Relaxed surfaces of Ta3Ru2Rh (Pmma)

Miller indices refer to the conventional cell with roughly a = 13.6 Å, b = 3.0 Å, c = 4.7 Å. A slab's termination, or an adsorbate's site, needn't be the most stable one. Unless it was free, the lattice is the bulk crystal's, which may come from another functional.

A (001) slab (4 Rh, 8 Ru and 12 Ta atoms), relaxed in RPBE:
24
Lattice="3.0097 0 0 0 13.6575 0 0 0 22.8476" pbc="T T F"
Ta 0 10.243 7.715
Ta 0 1.075 7.885
Ta 0 5.754 7.885
Rh 1.505 3.414 8.112
Ru 1.505 7.987 8.068
Ru 1.505 12.499 8.068
Rh 1.505 10.243 9.973
Ru 1.505 1.131 10.147
Ru 1.505 5.698 10.147
Ta 0 3.414 10.317
Ta 0 7.97 10.268
Ta 0 12.516 10.268
Ta 0 10.243 12.531
Ta 0 1.142 12.58
Ta 0 5.687 12.58
Ru 1.505 7.959 12.701
Ru 1.505 12.527 12.701
Rh 1.505 3.414 12.875
Rh 1.505 10.243 14.736
Ru 1.505 1.158 14.779
Ru 1.505 5.67 14.779
Ta 0 7.904 14.962
Ta 0 12.583 14.962
Ta 0 3.414 15.132

A (001) slab with H added as an adsorbate (1 H, 8 Rh, 16 Ru and 24 Ta atoms), relaxed in RPBE with the first 24 atoms held:
49
Lattice="6.0194 0 0 0 13.6575 0 0 0 22.8476" pbc="T T F"
Ta 0 10.243 6.465
Ta 3.01 10.243 6.465
Ta 0 1.075 6.635
Ta 3.01 1.075 6.635
Ta 0 5.754 6.635
Ta 3.01 5.754 6.635
Ru 1.505 7.987 6.818
Ru 4.515 7.987 6.818
Ru 1.505 12.499 6.818
Ru 4.515 12.499 6.818
Rh 1.505 3.414 6.862
Rh 4.515 3.414 6.862
Rh 1.505 10.243 8.723
Rh 4.515 10.243 8.723
Ru 1.505 1.131 8.897
Ru 4.515 1.131 8.897
Ru 1.505 5.698 8.897
Ru 4.515 5.698 8.897
Ta 0 7.97 9.018
Ta 3.01 7.97 9.018
Ta 0 12.516 9.018
Ta 3.01 12.516 9.018
Ta 0 3.414 9.067
Ta 3.01 3.414 9.067
Ta 3.016 1.512 11.287
Ta 6.013 1.512 11.287
Ta 0.003 6.156 11.311
Ta 3.006 6.156 11.311
Ta 0.002 10.658 11.272
Ta 3.008 10.658 11.272
Ru 4.515 12.929 11.45
Rh 1.505 3.888 11.51
Rh 4.515 3.916 11.484
Ru 4.515 8.45 11.45
Ru 1.505 8.455 11.452
Ru 1.505 12.954 11.472
Ru 1.505 1.512 13.517
Ru 4.515 1.586 13.474
Ru 1.505 6.126 13.5
Ru 4.515 6.13 13.5
Rh 1.505 10.68 13.501
Rh 4.515 10.677 13.5
Ta 0 8.341 13.7
Ta 3.01 8.341 13.7
Ta 3.015 12.984 13.702
Ta 6.014 12.984 13.702
Ta 3.031 3.857 13.757
Ta 5.998 3.857 13.757
H 1.505 2.791 14.811

A (001) slab with H added as an adsorbate (1 H, 8 Rh, 16 Ru and 24 Ta atoms), relaxed in RPBE with the first 24 atoms held:
49
Lattice="6.0194 0 0 0 13.6575 0 0 0 22.8476" pbc="T T F"
Ta 0 10.243 6.465
Ta 3.01 10.243 6.465
Ta 0 1.075 6.635
Ta 3.01 1.075 6.635
Ta 0 5.754 6.635
Ta 3.01 5.754 6.635
Ru 1.505 7.987 6.818
Ru 4.515 7.987 6.818
Ru 1.505 12.499 6.818
Ru 4.515 12.499 6.818
Rh 1.505 3.414 6.862
Rh 4.515 3.414 6.862
Rh 1.505 10.243 8.723
Rh 4.515 10.243 8.723
Ru 1.505 1.131 8.897
Ru 4.515 1.131 8.897
Ru 1.505 5.698 8.897
Ru 4.515 5.698 8.897
Ta 0 7.97 9.018
Ta 3.01 7.97 9.018
Ta 0 12.516 9.018
Ta 3.01 12.516 9.018
Ta 0 3.414 9.067
Ta 3.01 3.414 9.067
Ta 0.001 1.511 11.295
Ta 3.009 1.511 11.295
Ta 0.005 6.168 11.306
Ta 3.005 6.168 11.306
Ta 3.014 10.665 11.277
Ta 6.015 10.665 11.277
Ru 4.515 12.939 11.428
Rh 1.505 3.911 11.493
Rh 4.515 3.903 11.489
Ru 1.505 8.472 11.492
Ru 4.515 8.451 11.465
Ru 1.505 12.933 11.466
Ru 1.505 1.63 13.474
Ru 4.515 1.626 13.474
Ru 1.505 6.109 13.507
Ru 4.515 6.113 13.497
Rh 1.505 10.578 13.549
Rh 4.515 10.668 13.501
Ta 3.016 8.314 13.718
Ta 6.014 8.314 13.718
Ta 3.015 13.029 13.689
Ta 6.014 13.029 13.689
Ta 3.011 3.856 13.763
Ta 6.019 3.856 13.763
H 1.505 12.034 14.73

A (001) slab with H added as an adsorbate (1 H, 8 Rh, 16 Ru and 24 Ta atoms), relaxed in RPBE with the first 24 atoms held:
49
Lattice="6.0194 0 0 0 13.6575 0 0 0 22.8476" pbc="T T F"
Ta 0 10.243 6.465
Ta 3.01 10.243 6.465
Ta 0 1.075 6.635
Ta 3.01 1.075 6.635
Ta 0 5.754 6.635
Ta 3.01 5.754 6.635
Ru 1.505 7.987 6.818
Ru 4.515 7.987 6.818
Ru 1.505 12.499 6.818
Ru 4.515 12.499 6.818
Rh 1.505 3.414 6.862
Rh 4.515 3.414 6.862
Rh 1.505 10.243 8.723
Rh 4.515 10.243 8.723
Ru 1.505 1.131 8.897
Ru 4.515 1.131 8.897
Ru 1.505 5.698 8.897
Ru 4.515 5.698 8.897
Ta 0 7.97 9.018
Ta 3.01 7.97 9.018
Ta 0 12.516 9.018
Ta 3.01 12.516 9.018
Ta 0 3.414 9.067
Ta 3.01 3.414 9.067
Ta 0 1.149 11.32
Ta 3.01 1.149 11.314
Ta 0 5.667 11.329
Ta 3.01 5.667 11.299
Ta 0 10.231 11.267
Ta 3.01 10.234 11.261
Ru 1.505 7.933 11.44
Ru 4.515 7.933 11.44
Ru 1.506 12.526 11.439
Ru 4.514 12.526 11.439
Rh 1.503 3.417 11.65
Rh 4.516 3.417 11.65
Ru 1.506 1.141 13.525
Ru 4.513 1.141 13.525
Rh 1.507 10.253 13.473
Rh 4.512 10.253 13.473
Ru 1.5 5.636 13.568
Ru 4.519 5.636 13.568
Ta 0 7.941 13.698
Ta 3.01 7.907 13.674
Ta 0 12.577 13.695
Ta 3.01 12.582 13.703
Ta 0 3.348 13.909
Ta 3.01 3.397 13.89
H 0 6.056 14.652

A (001) slab with H added as an adsorbate (1 H, 8 Rh, 16 Ru and 24 Ta atoms), relaxed in RPBE with the first 24 atoms held:
49
Lattice="6.0194 0 0 0 13.6575 0 0 0 22.8476" pbc="T T F"
Ta 0 10.243 6.465
Ta 3.01 10.243 6.465
Ta 0 1.075 6.635
Ta 3.01 1.075 6.635
Ta 0 5.754 6.635
Ta 3.01 5.754 6.635
Ru 1.505 7.987 6.818
Ru 4.515 7.987 6.818
Ru 1.505 12.499 6.818
Ru 4.515 12.499 6.818
Rh 1.505 3.414 6.862
Rh 4.515 3.414 6.862
Rh 1.505 10.243 8.723
Rh 4.515 10.243 8.723
Ru 1.505 1.131 8.897
Ru 4.515 1.131 8.897
Ru 1.505 5.698 8.897
Ru 4.515 5.698 8.897
Ta 0 7.97 9.018
Ta 3.01 7.97 9.018
Ta 0 12.516 9.018
Ta 3.01 12.516 9.018
Ta 0 3.414 9.067
Ta 3.01 3.414 9.067
Ta 0 1.146 11.325
Ta 3.01 1.137 11.329
Ta 0 5.683 11.325
Ta 3.01 5.691 11.329
Ta 0 10.243 11.266
Ta 3.01 10.243 11.271
Ru 1.505 7.961 11.433
Ru 4.514 7.961 11.433
Ru 1.505 12.525 11.433
Ru 4.514 12.525 11.433
Rh 1.5 3.414 11.575
Rh 4.52 3.414 11.575
Ru 1.507 1.17 13.5
Ru 4.512 1.17 13.5
Ru 1.507 5.659 13.5
Ru 4.512 5.659 13.5
Rh 1.501 10.243 13.472
Rh 4.518 10.243 13.472
Ta 0 7.893 13.687
Ta 3.01 7.909 13.69
Ta 0 12.594 13.687
Ta 3.01 12.577 13.69
Ta 3.01 3.414 13.827
Ta 0 3.414 14.061
H 0 3.414 15.859

A (001) slab (8 Rh, 16 Ru and 24 Ta atoms), relaxed in RPBE with the first 24 atoms held:
48
Lattice="6.0194 0 0 0 13.6575 0 0 0 22.8476" pbc="T T F"
Ta 0 10.243 6.465
Ta 3.01 10.243 6.465
Ta 0 1.075 6.635
Ta 3.01 1.075 6.635
Ta 0 5.754 6.635
Ta 3.01 5.754 6.635
Ru 1.505 7.987 6.818
Ru 4.515 7.987 6.818
Ru 1.505 12.499 6.818
Ru 4.515 12.499 6.818
Rh 1.505 3.414 6.862
Rh 4.515 3.414 6.862
Rh 1.505 10.243 8.723
Rh 4.515 10.243 8.723
Ru 1.505 1.131 8.897
Ru 4.515 1.131 8.897
Ru 1.505 5.698 8.897
Ru 4.515 5.698 8.897
Ta 0 7.97 9.018
Ta 3.01 7.97 9.018
Ta 0 12.516 9.018
Ta 3.01 12.516 9.018
Ta 0 3.414 9.067
Ta 3.01 3.414 9.067
Ta 0 1.506 11.292
Ta 3.01 1.506 11.292
Ta 0 6.161 11.317
Ta 3.01 6.161 11.317
Ta 0 10.659 11.281
Ta 3.01 10.659 11.281
Ru 1.505 12.938 11.449
Ru 4.515 12.938 11.448
Rh 1.505 3.903 11.483
Rh 4.515 3.903 11.482
Ru 1.505 8.456 11.456
Ru 4.515 8.456 11.456
Ru 1.505 1.611 13.477
Ru 4.515 1.612 13.478
Ru 1.505 6.11 13.498
Ru 4.515 6.108 13.498
Rh 1.505 10.687 13.507
Rh 4.515 10.687 13.508
Ta 0 8.338 13.698
Ta 3.01 8.338 13.698
Ta 0 13.008 13.692
Ta 3.01 13.008 13.692
Ta 0 3.834 13.753
Ta 3.01 3.834 13.753

A (001) slab with S added as an adsorbate (8 Rh, 16 Ru, 1 S and 24 Ta atoms), relaxed in RPBE with the first 24 atoms held:
49
Lattice="6.0194 0 0 0 13.6575 0 0 0 22.8476" pbc="T T F"
Ta 0 10.243 6.465
Ta 3.01 10.243 6.465
Ta 0 1.075 6.635
Ta 3.01 1.075 6.635
Ta 0 5.754 6.635
Ta 3.01 5.754 6.635
Ru 1.505 7.987 6.818
Ru 4.515 7.987 6.818
Ru 1.505 12.499 6.818
Ru 4.515 12.499 6.818
Rh 1.505 3.414 6.862
Rh 4.515 3.414 6.862
Rh 1.505 10.243 8.723
Rh 4.515 10.243 8.723
Ru 1.505 1.131 8.897
Ru 4.515 1.131 8.897
Ru 1.505 5.698 8.897
Ru 4.515 5.698 8.897
Ta 0 7.97 9.018
Ta 3.01 7.97 9.018
Ta 0 12.516 9.018
Ta 3.01 12.516 9.018
Ta 0 3.414 9.067
Ta 3.01 3.414 9.067
Ta 0.004 0.714 11.309
Ta 3.006 0.714 11.309
Ta 3.014 5.31 11.319
Ta 6.015 5.31 11.319
Ta 0 9.844 11.255
Ta 3.009 9.844 11.255
Ru 1.505 7.548 11.445
Ru 4.515 7.564 11.437
Ru 1.505 12.042 11.426
Ru 4.515 12.064 11.426
Rh 4.515 2.955 11.474
Rh 1.505 2.982 11.584
Ru 1.505 0.683 13.47
Ru 4.515 0.696 13.489
Ru 4.515 5.249 13.46
Ru 1.505 5.444 13.54
Rh 1.505 9.815 13.485
Rh 4.515 9.826 13.481
Ta 3.018 7.535 13.681
Ta 6.011 7.535 13.681
Ta 0.001 12.142 13.675
Ta 3.008 12.142 13.675
Ta 3.016 2.948 13.867
Ta 6.013 2.948 13.867
S 1.505 3.971 15.499

A (001) slab with S added as an adsorbate (8 Rh, 16 Ru, 1 S and 24 Ta atoms), relaxed in RPBE with the first 24 atoms held:
49
Lattice="6.0194 0 0 0 13.6575 0 0 0 22.8476" pbc="T T F"
Ta 0 10.243 6.465
Ta 3.01 10.243 6.465
Ta 0 1.075 6.635
Ta 3.01 1.075 6.635
Ta 0 5.754 6.635
Ta 3.01 5.754 6.635
Ru 1.505 7.987 6.818
Ru 4.515 7.987 6.818
Ru 1.505 12.499 6.818
Ru 4.515 12.499 6.818
Rh 1.505 3.414 6.862
Rh 4.515 3.414 6.862
Rh 1.505 10.243 8.723
Rh 4.515 10.243 8.723
Ru 1.505 1.131 8.897
Ru 4.515 1.131 8.897
Ru 1.505 5.698 8.897
Ru 4.515 5.698 8.897
Ta 0 7.97 9.018
Ta 3.01 7.97 9.018
Ta 0 12.516 9.018
Ta 3.01 12.516 9.018
Ta 0 3.414 9.067
Ta 3.01 3.414 9.067
Ta 0.001 1.481 11.29
Ta 3.009 1.481 11.29
Ta 0.001 6.157 11.296
Ta 3.008 6.157 11.296
Ta 3.012 10.678 11.303
Ta 6.017 10.678 11.303
Ru 4.515 12.929 11.422
Rh 1.505 3.909 11.467
Rh 4.515 3.89 11.472
Ru 1.505 8.466 11.467
Ru 4.515 8.45 11.458
Ru 1.505 12.915 11.502
Ru 1.505 1.647 13.449
Ru 4.515 1.635 13.464
Ru 1.505 6.103 13.487
Ru 4.515 6.097 13.482
Rh 4.515 10.679 13.488
Rh 1.505 10.476 13.567
Ta 0.001 3.846 13.744
Ta 3.009 3.846 13.744
Ta 3.019 8.294 13.7
Ta 6.01 8.294 13.7
Ta 0.003 13.046 13.781
Ta 3.007 13.046 13.781
S 1.505 12.034 15.432
